Relaxed structures: P63/mmc LaSeF(0001) on Pnma Cd2GeAs4(100)

6 cells of LaSeF(0001) on 1 of Cd2GeAs4(100), with [01-10] along [010]; the film is strained by +1.8% and +0.9% in the plane and −1.0% along its normal. The learned potential PET-MAD placed the film on the substrate, for up to three pairs of terminations. DFT then relaxed up to 6 Å on each side of the interface, with the rest of the substrate held and the rest of the film rigid, and the same atoms of each slab alone.

The interface (56 As, 28 Cd, 30 F, 14 Ge, 30 La and 30 Se atoms), relaxed in r2SCAN+rVV10:
188
Lattice="7.4164 0 0 0 12.7301 0 0 0 60.48" pbc="T T F"
As 1.854 12.379 7.825
Ge 5.564 5.443 7.998
As 1.857 5.374 8.112
As 3.788 8.623 8.435
As 7.34 8.62 8.431
Cd 0.331 1.641 8.726
Cd 3.379 1.635 8.731
As 3.714 4.215 9.192
As 7.415 4.215 9.191
Ge 1.857 7.505 9.399
Cd 0.101 11.1 9.467
Cd 3.604 11.102 9.469
As 5.566 0.368 9.604
As 5.563 7.472 9.62
As 1.854 0.993 11.685
Cd 0.178 4.727 11.773
Cd 3.529 4.726 11.774
As 1.855 6.883 11.787
Ge 5.564 1.029 11.908
As 3.794 10.509 12.137
As 7.333 10.507 12.139
As 0.098 2.228 12.8
As 3.61 2.228 12.8
As 5.562 5.852 13.15
Cd 3.898 8.021 13.141
Cd 7.226 8.021 13.141
Ge 1.854 11.678 13.051
As 5.562 11.749 13.303
As 1.854 5.384 15.261
Cd 0.19 1.656 15.424
Cd 3.518 1.656 15.424
As 1.854 12.217 15.415
Ge 5.562 5.313 15.514
As 3.806 8.593 15.765
As 7.318 8.593 15.765
As 0.098 4.137 16.415
As 3.61 4.137 16.415
Ge 1.854 7.417 16.666
As 5.562 0.513 16.765
Cd 3.898 11.075 16.756
Cd 7.226 11.075 16.756
As 5.562 7.346 16.918
As 1.854 0.981 18.877
Cd 0.19 4.71 19.039
Cd 3.518 4.71 19.039
As 1.854 6.878 19.03
Ge 5.562 1.052 19.129
As 3.806 10.502 19.38
As 7.318 10.502 19.38
As 0.098 2.228 20.03
As 3.61 2.228 20.03
Ge 1.854 11.678 20.281
As 5.562 5.852 20.38
Cd 3.898 8.021 20.371
Cd 7.226 8.021 20.371
As 5.562 11.749 20.533
As 1.854 5.384 22.492
As 1.854 12.217 22.645
Cd 0.19 1.656 22.654
Cd 3.518 1.656 22.654
Ge 5.562 5.313 22.744
As 3.806 8.593 22.995
As 7.318 8.593 22.995
As 0.098 4.137 23.645
As 3.61 4.137 23.645
Ge 1.854 7.417 23.896
As 5.562 0.513 23.995
Cd 3.898 11.075 23.986
Cd 7.226 11.075 23.986
As 5.562 7.346 24.148
As 1.854 0.981 26.107
Cd 0.19 4.71 26.269
Cd 3.518 4.71 26.269
As 1.854 6.878 26.26
Ge 5.562 1.052 26.359
As 3.806 10.502 26.61
As 7.318 10.502 26.61
As 0.093 2.199 27.311
As 3.614 2.206 27.3
Cd 3.945 8.012 27.538
Cd 7.166 7.998 27.493
Ge 1.855 11.686 27.469
As 5.549 5.814 27.621
As 5.562 11.747 27.755
As 1.827 4.87 29.725
As 1.871 12.322 29.765
Cd 3.698 1.584 30.029
Ge 5.549 5.207 29.971
Cd 7.362 1.536 30.054
As 7.332 8.532 30.113
As 3.849 8.521 30.185
Ge 1.862 7.177 30.693
As 3.71 4.026 31.087
As 7.35 4.01 31.065
Cd 3.837 11.044 31.099
Cd 7.325 11.034 31.059
As 5.629 7.286 31.32
As 5.605 0.024 32.102
Se 1.837 1.899 32.768
Se 1.772 6.526 32.971
Se 1.859 10.492 32.961
F 4.537 2.253 34.303
La 2.997 4.137 34.414
F 4.462 6.286 34.367
F 4.523 10.37 34.364
F 0.49 4.211 34.526
La 3.142 12.722 34.51
La 6.904 2.02 34.564
La 6.777 6.323 34.742
F 0.335 8.493 34.682
La 6.843 10.666 34.723
La 3.009 8.475 34.79
F 0.607 12.681 34.782
Se 1.901 2.111 36.641
Se 5.528 4.202 36.632
Se 5.504 12.708 36.628
Se 1.845 6.306 36.651
Se 5.5 8.435 36.7
Se 1.88 10.569 36.719
La 4.317 2.084 38.693
F 6.788 2.084 38.692
La 0.609 4.206 38.693
F 3.08 4.206 38.692
La 4.317 6.328 38.693
F 6.788 6.328 38.692
La 0.609 8.45 38.693
F 3.08 8.45 38.692
La 4.317 10.571 38.693
F 6.788 10.571 38.692
La 0.609 12.693 38.693
F 3.08 12.693 38.692
Se 1.842 2.084 40.72
Se 5.551 4.206 40.72
Se 1.842 6.328 40.72
Se 5.551 8.45 40.72
Se 1.842 10.571 40.72
Se 5.551 12.693 40.72
F 4.31 2.084 42.748
La 6.783 2.083 42.748
F 0.602 4.206 42.748
La 3.075 4.205 42.748
F 4.31 6.327 42.748
La 6.783 6.327 42.748
F 0.602 8.449 42.748
La 3.075 8.448 42.748
F 4.31 10.571 42.748
La 6.783 10.57 42.748
F 0.602 12.693 42.748
La 3.075 12.692 42.748
Se 1.844 2.083 44.775
Se 5.552 4.204 44.775
Se 1.844 6.326 44.775
Se 5.552 8.447 44.775
Se 1.844 10.569 44.775
Se 5.552 12.691 44.775
La 4.317 2.084 46.801
F 6.788 2.084 46.8
La 0.609 4.206 46.801
F 3.08 4.206 46.8
La 4.317 6.328 46.801
F 6.788 6.328 46.8
La 0.609 8.45 46.801
F 3.08 8.45 46.8
La 4.317 10.571 46.801
F 6.788 10.571 46.8
La 0.609 12.693 46.801
F 3.08 12.693 46.8
Se 5.618 4.205 48.804
Se 5.618 8.448 48.804
Se 5.618 12.692 48.804
Se 1.761 2.084 48.852
Se 1.761 6.328 48.852
Se 1.761 10.571 48.852
La 3.199 4.202 50.676
La 3.199 8.446 50.676
La 3.199 12.689 50.676
F 4.187 2.079 50.784
F 4.187 6.323 50.784
F 4.187 10.566 50.784
La 6.662 2.076 51.093
La 6.662 6.319 51.093
La 6.662 10.562 51.093
F 0.941 4.208 51.394
F 0.941 8.451 51.394
F 0.941 12.695 51.394
Se 5.418 4.199 52.662
Se 5.418 8.443 52.662
Se 5.418 12.686 52.662

The strained slab of P63/mmc LaSeF(0001) alone (30 F, 30 La and 30 Se atoms), relaxed in r2SCAN+rVV10:
90
Lattice="7.4164 0 0 0 12.7301 0 0 0 33.6" pbc="T T F"
Se 1.868 6.299 6.831
Se 1.694 2.068 6.946
Se 4.195 10.82 7.327
F 5.769 8.292 7.795
F 4.55 2.156 8.326
F 4.63 6 8.349
La 3.316 8.192 8.497
F 0.854 8.687 8.511
F 0.412 12.467 8.467
La 2.918 4.189 8.585
F 0.361 4.24 8.675
La 7.001 6.495 8.723
La 2.921 0.167 8.777
La 6.715 10.421 8.84
La 6.863 2.055 8.859
Se 1.916 6.361 10.74
Se 5.5 12.666 10.715
Se 1.817 2.145 10.817
Se 5.514 4.186 10.798
Se 5.546 8.458 10.824
Se 1.87 10.627 10.76
La 4.318 2.103 12.813
F 6.79 2.103 12.813
La 0.61 4.225 12.813
F 3.081 4.225 12.813
La 4.318 6.347 12.813
F 6.79 6.347 12.813
La 0.61 8.468 12.813
F 3.081 8.468 12.813
La 4.318 10.59 12.813
F 6.79 10.59 12.813
La 0.61 12.712 12.813
F 3.081 12.712 12.813
Se 1.844 2.103 14.841
Se 5.552 4.225 14.841
Se 1.844 6.347 14.841
Se 5.552 8.468 14.841
Se 1.844 10.59 14.841
Se 5.552 12.712 14.841
F 4.312 2.103 16.869
La 6.784 2.102 16.869
F 0.603 4.224 16.869
La 3.076 4.224 16.869
F 4.312 6.346 16.869
La 6.784 6.345 16.869
F 0.603 8.468 16.869
La 3.076 8.467 16.869
F 4.312 10.589 16.869
La 6.784 10.589 16.869
F 0.603 12.711 16.869
La 3.076 12.71 16.869
Se 1.845 2.101 18.895
Se 5.554 4.223 18.895
Se 1.845 6.345 18.895
Se 5.554 8.466 18.895
Se 1.845 10.588 18.895
Se 5.554 12.71 18.895
La 4.318 2.103 20.922
F 6.79 2.103 20.921
La 0.61 4.225 20.922
F 3.081 4.225 20.921
La 4.318 6.347 20.922
F 6.79 6.347 20.921
La 0.61 8.468 20.922
F 3.081 8.468 20.921
La 4.318 10.59 20.922
F 6.79 10.59 20.921
La 0.61 12.712 20.922
F 3.081 12.712 20.921
Se 5.619 4.224 22.924
Se 5.619 8.467 22.924
Se 5.619 12.71 22.924
Se 1.762 2.103 22.973
Se 1.762 6.347 22.973
Se 1.762 10.59 22.973
La 3.2 4.221 24.797
La 3.2 8.465 24.797
La 3.2 12.708 24.797
F 4.188 2.098 24.905
F 4.188 6.342 24.905
F 4.188 10.585 24.905
La 6.663 2.094 25.214
La 6.663 6.338 25.214
La 6.663 10.581 25.214
F 0.942 4.226 25.514
F 0.942 8.47 25.514
F 0.942 12.713 25.514
Se 5.419 4.218 26.782
Se 5.419 8.461 26.782
Se 5.419 12.705 26.782

The interface (56 As, 28 Cd, 30 F, 14 Ge, 30 La and 30 Se atoms), relaxed in r2SCAN+rVV10:
188
Lattice="7.4164 0 0 0 12.7301 0 0 0 60.48" pbc="T T F"
As 1.854 12.379 6.791
Ge 5.564 5.443 6.964
As 1.857 5.374 7.078
As 3.788 8.623 7.401
As 7.34 8.62 7.397
Cd 0.331 1.641 7.692
Cd 3.379 1.635 7.697
As 3.714 4.215 8.158
As 7.415 4.215 8.157
Ge 1.857 7.505 8.364
Cd 0.101 11.1 8.433
Cd 3.604 11.102 8.434
As 5.566 0.368 8.57
As 5.563 7.472 8.585
As 1.854 0.993 10.651
Cd 0.178 4.727 10.738
Cd 3.529 4.726 10.739
As 1.855 6.883 10.752
Ge 5.564 1.029 10.874
As 3.794 10.509 11.103
As 7.333 10.507 11.104
As 0.098 2.228 11.765
As 3.61 2.228 11.765
Ge 1.854 11.678 12.016
As 5.562 5.852 12.115
Cd 3.898 8.021 12.107
Cd 7.226 8.021 12.107
As 5.562 11.749 12.269
As 1.854 5.384 14.227
Cd 0.19 1.656 14.389
Cd 3.518 1.656 14.389
As 1.854 12.217 14.38
Ge 5.562 5.313 14.479
As 3.806 8.593 14.73
As 7.318 8.593 14.73
As 0.098 4.137 15.381
As 3.61 4.137 15.381
Ge 1.854 7.417 15.631
As 5.562 0.513 15.731
Cd 3.898 11.075 15.722
Cd 7.226 11.075 15.722
As 5.562 7.346 15.884
As 1.854 0.981 17.842
Cd 0.19 4.71 18.004
Cd 3.518 4.71 18.004
As 1.854 6.878 17.995
Ge 5.562 1.052 18.095
As 3.806 10.502 18.345
As 7.318 10.502 18.345
As 0.098 2.228 18.996
As 3.61 2.228 18.996
Ge 1.854 11.678 19.247
As 5.562 5.852 19.346
Cd 3.898 8.021 19.337
Cd 7.226 8.021 19.337
As 5.562 11.749 19.499
As 1.854 5.384 21.457
Cd 0.19 1.656 21.62
Cd 3.518 1.656 21.62
As 1.854 12.217 21.611
Ge 5.562 5.313 21.71
As 3.806 8.593 21.961
As 7.318 8.593 21.961
As 0.098 4.137 22.611
As 3.61 4.137 22.611
Ge 1.854 7.417 22.862
As 5.562 0.513 22.961
Cd 3.898 11.075 22.952
Cd 7.226 11.075 22.952
As 5.562 7.346 23.114
As 1.854 0.981 25.073
Cd 0.19 4.71 25.235
Cd 3.518 4.71 25.235
As 1.854 6.878 25.226
Ge 5.562 1.052 25.325
As 3.806 10.502 25.576
As 7.318 10.502 25.576
As 0.102 2.215 26.246
As 3.605 2.211 26.243
Cd 3.949 7.991 26.494
Cd 7.174 7.997 26.5
Ge 1.854 11.691 26.488
As 5.569 5.794 26.621
As 5.565 11.731 26.703
As 1.822 12.305 28.809
Cd 3.79 1.535 28.883
Cd 7.364 1.649 28.916
As 1.773 5.224 28.915
Ge 5.57 5.229 29.004
As 3.729 8.535 29.111
As 7.307 8.593 29.112
Cd 6.989 11.129 29.638
As 3.627 4.032 29.846
Cd 3.99 11.068 29.773
As 0.023 4.055 30.08
Ge 1.788 7.433 30.16
As 5.544 7.381 30.268
As 5.573 0.398 30.552
F 3.421 10.52 32.013
F 3.127 1.971 32.241
F 3.312 6.241 32.209
La 3.716 4.093 33.134
La 3.83 8.349 33.151
La 3.802 12.667 33.202
Se 5.205 6.23 34.749
Se 5.215 10.472 34.738
Se 5.208 2.03 34.753
Se 1.5 4.122 34.838
Se 1.532 8.365 34.761
Se 1.496 12.59 34.834
F 0.254 1.995 36.82
La 2.731 1.996 36.835
F 4.016 4.119 36.818
La 6.47 4.121 36.807
F 0.264 6.25 36.807
La 2.74 6.234 36.821
F 4.014 8.361 36.794
La 6.471 8.355 36.8
F 0.26 10.465 36.811
La 2.736 10.485 36.819
F 4.027 12.602 36.784
La 6.482 12.601 36.805
Se 5.232 1.993 38.848
Se 1.523 4.114 38.848
Se 5.232 6.236 38.848
Se 1.523 8.358 38.848
Se 5.232 10.479 38.848
Se 1.523 12.601 38.848
La 0.288 1.995 40.874
F 2.759 1.995 40.874
La 3.996 4.116 40.874
F 6.468 4.116 40.874
La 0.288 6.238 40.874
F 2.759 6.238 40.874
La 3.996 8.36 40.874
F 6.468 8.36 40.874
La 0.288 10.481 40.874
F 2.759 10.481 40.874
La 3.996 12.603 40.874
F 6.468 12.603 40.874
Se 5.23 1.995 42.902
Se 1.522 4.116 42.902
Se 5.23 6.238 42.902
Se 1.522 8.36 42.902
Se 5.23 10.481 42.902
Se 1.522 12.603 42.902
F 0.281 1.994 44.93
La 2.754 1.993 44.93
F 3.99 4.116 44.93
La 6.462 4.115 44.93
F 0.281 6.237 44.93
La 2.754 6.237 44.93
F 3.99 8.359 44.93
La 6.462 8.358 44.93
F 0.281 10.481 44.93
La 2.754 10.48 44.93
F 3.99 12.603 44.93
La 6.462 12.602 44.93
Se 5.232 1.993 46.956
Se 1.523 4.114 46.956
Se 5.232 6.236 46.956
Se 1.523 8.358 46.956
Se 5.232 10.479 46.956
Se 1.523 12.601 46.956
La 0.285 1.994 49.011
F 2.729 1.995 48.966
La 4.012 4.115 48.978
F 6.497 4.115 49.009
La 0.285 6.237 49.011
F 2.729 6.238 48.966
La 4.012 8.359 48.978
F 6.497 8.358 49.009
La 0.285 10.48 49.011
F 2.729 10.482 48.966
La 4.012 12.602 48.978
F 6.497 12.601 49.009
Se 5.214 1.991 50.981
Se 1.581 4.118 51.048
Se 5.214 6.235 50.981
Se 1.581 8.361 51.048
Se 5.214 10.478 50.981
Se 1.581 12.605 51.048
La 3.017 1.994 52.633
La 3.017 6.237 52.633
La 3.017 10.48 52.633
F 3.334 4.114 53.723
F 3.334 8.358 53.723
F 3.334 12.601 53.723

The strained slab of P63/mmc LaSeF(0001) alone (30 F, 30 La and 30 Se atoms), relaxed in r2SCAN+rVV10:
90
Lattice="7.4164 0 0 0 12.7301 0 0 0 35.84" pbc="T T F"
F 3.508 1.97 7.072
F 3.507 6.213 7.072
F 3.509 10.457 7.072
La 3.793 4.092 8.185
La 3.793 8.335 8.185
La 3.793 12.578 8.185
Se 5.222 1.97 9.765
Se 1.575 4.091 9.835
Se 5.222 6.213 9.765
Se 1.575 8.334 9.835
Se 5.223 10.457 9.765
Se 1.575 12.578 9.835
F 0.294 1.97 11.818
F 4.066 4.092 11.835
La 6.513 4.092 11.834
F 0.294 6.213 11.818
F 4.066 8.335 11.835
La 6.513 8.335 11.833
F 0.294 10.457 11.818
F 4.066 12.579 11.835
La 6.513 12.579 11.834
La 2.779 1.971 11.855
La 2.779 6.214 11.855
La 2.779 10.457 11.855
Se 5.274 1.971 13.866
Se 1.565 4.093 13.866
Se 5.274 6.214 13.866
Se 1.565 8.336 13.866
Se 5.274 10.458 13.866
Se 1.565 12.579 13.866
La 0.33 1.973 15.892
F 2.801 1.973 15.892
La 4.038 4.095 15.892
F 6.51 4.095 15.892
La 0.33 6.216 15.892
F 2.801 6.216 15.892
La 4.038 8.338 15.892
F 6.51 8.338 15.892
La 0.33 10.46 15.892
F 2.801 10.46 15.892
La 4.038 12.582 15.892
F 6.51 12.582 15.892
Se 5.272 1.973 17.92
Se 1.563 4.095 17.92
Se 5.272 6.216 17.92
Se 1.563 8.338 17.92
Se 5.272 10.46 17.92
Se 1.563 12.582 17.92
F 0.323 1.973 19.948
La 2.796 1.972 19.948
F 4.031 4.094 19.948
La 6.504 4.093 19.948
F 0.323 6.216 19.948
La 2.796 6.215 19.948
F 4.031 8.338 19.948
La 6.504 8.337 19.948
F 0.323 10.459 19.948
La 2.796 10.459 19.948
F 4.031 12.581 19.948
La 6.504 12.58 19.948
Se 5.274 1.971 21.974
Se 1.565 4.093 21.974
Se 5.274 6.214 21.974
Se 1.565 8.336 21.974
Se 5.274 10.458 21.974
Se 1.565 12.579 21.974
La 0.326 1.972 24.029
F 2.771 1.973 23.984
La 4.054 4.094 23.996
F 6.539 4.093 24.027
La 0.326 6.215 24.029
F 2.771 6.217 23.984
La 4.054 8.337 23.996
F 6.539 8.336 24.027
La 0.326 10.459 24.029
F 2.771 10.46 23.984
La 4.054 12.581 23.996
F 6.539 12.58 24.027
Se 5.256 1.97 25.999
Se 5.256 6.213 25.999
Se 5.256 10.457 25.999
Se 1.623 4.096 26.066
Se 1.623 8.34 26.066
Se 1.623 12.583 26.066
La 3.059 1.972 27.651
La 3.059 6.216 27.651
La 3.059 10.459 27.651
F 3.376 4.093 28.741
F 3.376 8.336 28.741
F 3.376 12.58 28.741
